Relaxed surfaces of Ge2CePbO8 (I-4)

Miller indices refer to the conventional cell with roughly a = 5.0 Å, c = 11.2 Å. A slab's termination, or an adsorbate's site, needn't be the most stable one. Unless it was free, the lattice is the bulk crystal's, which may come from another functional.

A (001) slab (2 Ce, 4 Ge, 16 O and 2 Pb atoms), relaxed in r2SCAN with the first 8 atoms held:
24
Lattice="4.9946 0 0 0 4.9946 0 0 0 25.8385" pbc="T T F"
O 1.502 1.238 6.524
O 3.493 3.756 6.524
Ge 2.498 4.994 7.358
Pb 0 2.497 7.541
O 3.75 0.875 8.297
O 1.244 4.12 8.296
O 1.205 1.676 9.418
O 3.79 3.319 9.418
Ge 2.497 2.497 10.303
Ce 0 4.994 10.289
O 3.316 1.209 11.195
O 1.679 3.785 11.195
O 0.842 1.208 12.255
O 4.154 3.786 12.254
Pb 2.498 4.994 13.102
Ge 0.001 2.497 13.152
O 3.679 1.628 13.99
O 1.315 3.367 13.991
O 1.237 0.91 15.059
O 3.757 4.086 15.059
Ge 4.994 0.002 15.958
Ce 2.497 2.499 15.961
O 4.031 1.194 16.821
O 0.964 3.806 16.821

A (001) slab with H added as an adsorbate (2 Ce, 4 Ge, 1 H, 16 O and 2 Pb atoms, net moment 1 μB), relaxed in r2SCAN with the first 8 atoms held:
25
Lattice="4.9946 0 0 0 4.9946 0 0 0 25.8385" pbc="T T F"
O 1.502 1.238 6.524
O 3.493 3.756 6.524
Ge 2.498 4.994 7.358
Pb 0 2.497 7.541
O 3.75 0.875 8.297
O 1.244 4.12 8.296
O 1.205 1.676 9.418
O 3.79 3.319 9.418
Ce 4.989 0.005 10.305
Ge 2.494 2.504 10.288
O 3.307 1.236 11.204
O 1.679 3.783 11.185
O 0.764 1.239 12.296
O 4.218 3.782 12.299
Pb 2.492 0.016 13.086
Ge 4.983 2.507 13.225
O 3.756 1.738 14.245
O 1.242 3.259 14.229
O 3.725 4.232 15.605
O 1.306 0.787 15.684
Ce 2.491 2.541 15.965
Ge 4.902 0.161 16.496
O 4.075 1.494 17.262
O 0.734 3.837 17.454
H 0.104 3.11 17.651

A (001) slab with H added as an adsorbate (2 Ce, 4 Ge, 1 H, 16 O and 2 Pb atoms, net moment 1 μB), relaxed in r2SCAN with the first 8 atoms held:
25
Lattice="4.9946 0 0 0 4.9946 0 0 0 25.8385" pbc="T T F"
O 4.032 1.194 6.524
O 0.962 3.803 6.524
Ge 4.993 0 7.387
Ce 2.496 2.496 7.385
O 1.244 0.901 8.285
O 3.747 4.094 8.284
O 3.688 1.634 9.353
O 1.307 3.359 9.353
Ge 4.988 2.508 10.213
Pb 2.491 4.994 10.224
O 0.879 1.251 11.12
O 4.117 3.777 11.111
O 3.366 1.186 12.112
O 1.623 3.837 12.107
Ge 2.49 2.496 12.866
Ce 0.009 0.053 13.154
O 1.239 1.78 13.896
O 3.655 3.372 13.89
H 2.393 3.801 14.665
O 3.999 0.824 15.198
O 1.642 4.253 15.174
Pb 0.224 2.503 16.172
Ge 2.803 0.131 16.309
O 1.819 1.263 17.164
O 3.645 3.877 17.198

A (001) slab with H added as an adsorbate (2 Ce, 4 Ge, 1 H, 16 O and 2 Pb atoms, net moment 1 μB), relaxed in r2SCAN with the first 8 atoms held:
25
Lattice="4.9946 0 0 0 4.9946 0 0 0 25.8385" pbc="T T F"
O 1.502 1.238 6.524
O 3.493 3.756 6.524
Ge 2.498 4.994 7.358
Pb 0 2.497 7.541
O 3.75 0.875 8.297
O 1.244 4.12 8.296
O 1.205 1.676 9.418
O 3.79 3.319 9.418
Ce 0.006 0 10.315
Ge 2.495 2.503 10.277
O 3.28 1.208 11.18
O 1.68 3.778 11.176
O 4.223 3.738 12.287
O 0.712 1.226 12.387
Pb 2.54 0.013 13.025
Ge 4.896 2.477 13.329
O 3.532 1.761 14.217
O 1.08 3.322 14.351
H 0.951 4.814 14.923
O 0.837 0.662 15.458
O 3.484 4.073 15.743
Ce 2.293 2.42 16.191
Ge 4.709 4.901 16.696
O 3.826 1.255 17.339
O 0.838 3.73 17.33

A (001) slab with H added as an adsorbate (2 Ce, 4 Ge, 1 H, 16 O and 2 Pb atoms, net moment 1 μB), relaxed in r2SCAN with the first 8 atoms held:
25
Lattice="4.9946 0 0 0 4.9946 0 0 0 25.8385" pbc="T T F"
O 4.032 1.194 6.524
O 0.962 3.803 6.524
Ge 4.993 0 7.387
Ce 2.496 2.496 7.385
O 1.244 0.901 8.285
O 3.747 4.094 8.284
O 3.688 1.634 9.353
O 1.307 3.359 9.353
Pb 2.498 0 10.232
Ge 0.001 2.495 10.205
O 0.849 1.209 11.1
O 4.145 3.781 11.099
O 3.323 1.197 12.131
O 1.671 3.79 12.14
Ge 2.505 2.497 13
Ce 4.993 4.993 13.072
O 1.245 1.697 13.94
O 3.79 3.28 13.919
O 3.808 0.737 15.069
O 1.23 4.249 15.068
Pb 0.046 2.479 15.812
Ge 2.441 0.132 15.988
O 1.769 1.459 16.91
O 3.196 3.88 17.057
H 2.624 3.089 17.185
